Relaxed crystal structures

TlPbI3 (Cmcm), relaxed in HSEsol:
{"group": "Cmcm", "cell": {"a": 4.589, "b": 14.992, "c": 11.674}, "sites": [["Tl", "4c", 0, 0.2469, 0.25], ["Pb", "4a", 0, 0, 0], ["I", "4c", 0, 0.9163, 0.25], ["I", "8f", 0, 0.3579, 0.5589]]}

TlCaI3 (Cmcm), relaxed in HSEsol:
{"group": "Cmcm", "cell": {"a": 4.503, "b": 14.895, "c": 11.482}, "sites": [["Tl", "4c", 0, 0.2557, 0.25], ["Ca", "4a", 0, 0, 0], ["I", "4c", 0, 0.9259, 0.25], ["I", "8f", 0, 0.3617, 0.5533]]}

TlAlI4 (Pmn21), relaxed in HSEsol:
{"group": "Pmn2_1", "cell": {"a": 10.644, "b": 6.794, "c": 7.234}, "sites": [["Tl", "2a", 0, 0.2244, 0.63], ["Al", "2a", 0, 0.8316, 0.1449], ["I", "2a", 0, 0.731, 0.4826], ["I", "2a", 0, 0.2052, 1.1411], ["I", "4b", 0.1911, 0.7069, 0.9732]]}

TlSrI3 (R3c), relaxed in HSEsol:
{"group": "R3c", "cell": {"a": 8.526, "c": 22.001}, "sites": [["Tl", "6a", 0, 0, 0.301], ["Sr", "6a", 0, 0, 0.0034], ["I", "18b", 0.3884, 0.0207, 0.2427]]}

TlBaI3 (R3c), relaxed in HSEsol:
{"group": "R3c", "cell": {"a": 8.781, "c": 22.367}, "sites": [["Tl", "6a", 0, 0, 0.301], ["Ba", "6a", 0, 0, 0.0061], ["I", "18b", 0.3775, 0.036, 0.2379]]}

TlCaI3 (R3c), relaxed in HSEsol:
{"group": "R3c", "cell": {"a": 8.32, "c": 21.117}, "sites": [["Tl", "6a", 0, 0, 0.301], ["Ca", "6a", 0, 0, 0.007], ["I", "18b", 0.4019, 0.0112, 0.2505]]}

Li3TlI4 (I-42m), relaxed in HSEsol:
{"group": "I-42m", "cell": {"a": 7.585, "c": 9.105}, "sites": [["Tl", "2a", 0, 0, 0], ["Li", "2b", 0, 0, 0.5], ["Li", "4d", 0, 0.5, 0.25], ["I", "8i", 0.2094, 0.2094, 0.3346]]}

TlPbCl3 (R3c), relaxed in HSEsol:
{"group": "R3c", "cell": {"a": 7.774, "c": 18.87}, "sites": [["Tl", "6a", 0, 0, 0.298], ["Pb", "6a", 0, 0, 0.0166], ["Cl", "18b", 0.4166, 0.0336, 0.2547]]}

TlCaI3 (R-3), relaxed in HSEsol:
{"group": "R-3", "cell": {"a": 8.078, "c": 23.012}, "sites": [["Tl", "6c", 0, 0, 0.3539], ["Ca", "6c", 0, 0, 0.1624], ["I", "18f", 0.3244, 0.0377, 0.2451]]}

TlCaI3 (Imma), relaxed in HSEsol:
{"group": "Imma", "cell": {"a": 8.473, "b": 11.663, "c": 8.392}, "sites": [["Tl", "4e", 0, 0.25, 0.5387], ["Ca", "4a", 0, 0, 0], ["I", "4e", 0, 0.25, 0.1222], ["I", "8g", 0.25, 0.9324, 0.25]]}
